Relaxed surfaces of Cs4RuO4 (C2/m)

Miller indices refer to the conventional cell with roughly a = 10.7 Å, b = 6.8 Å, c = 6.8 Å, beta = 109.3°. A slab's termination, or an adsorbate's site, needn't be the most stable one. Unless it was free, the lattice is the bulk crystal's, which may come from another functional.

A (20-1) slab (16 Cs, 16 O and 4 Ru atoms), relaxed in RPBE:
36
Lattice="8.0185 0 0 -2.1405 12.4215 0 0 0 25.3447" pbc="T T F"
Cs 1.339 3.167 8.459
Cs 4.278 9.377 8.459
Cs 4.959 1.455 8.838
Cs -0.12 7.666 8.838
O 1.795 0.675 10.079
O 3.555 4.393 10.088
Ru 2.967 6.197 10.125
O 4.734 6.886 10.079
O -1.525 10.604 10.088
Ru -2.113 12.408 10.125
O 7.355 1.809 10.19
O 1.119 5.578 10.178
O 2.276 8.02 10.19
O 4.058 11.789 10.178
Cs 6.239 4.65 10.956
Cs 1.159 10.861 10.956
Cs 1.649 3.017 12.161
Cs 4.588 9.227 12.161
Cs 5.953 0.981 13.183
Cs 0.873 7.192 13.183
Cs 4.302 5.559 14.389
Cs -0.777 11.769 14.389
O 0.247 2.189 15.155
Ru -0.444 4.012 15.22
O 1.404 4.631 15.167
O 3.186 8.4 15.155
Ru 2.495 10.223 15.22
O 4.343 10.841 15.167
O 5.807 3.323 15.266
O 6.986 5.816 15.257
O 0.727 9.534 15.266
O 1.907 12.026 15.257
Cs 2.643 2.543 16.507
Cs 5.582 8.754 16.507
Cs 6.263 0.831 16.886
Cs 1.184 7.042 16.886
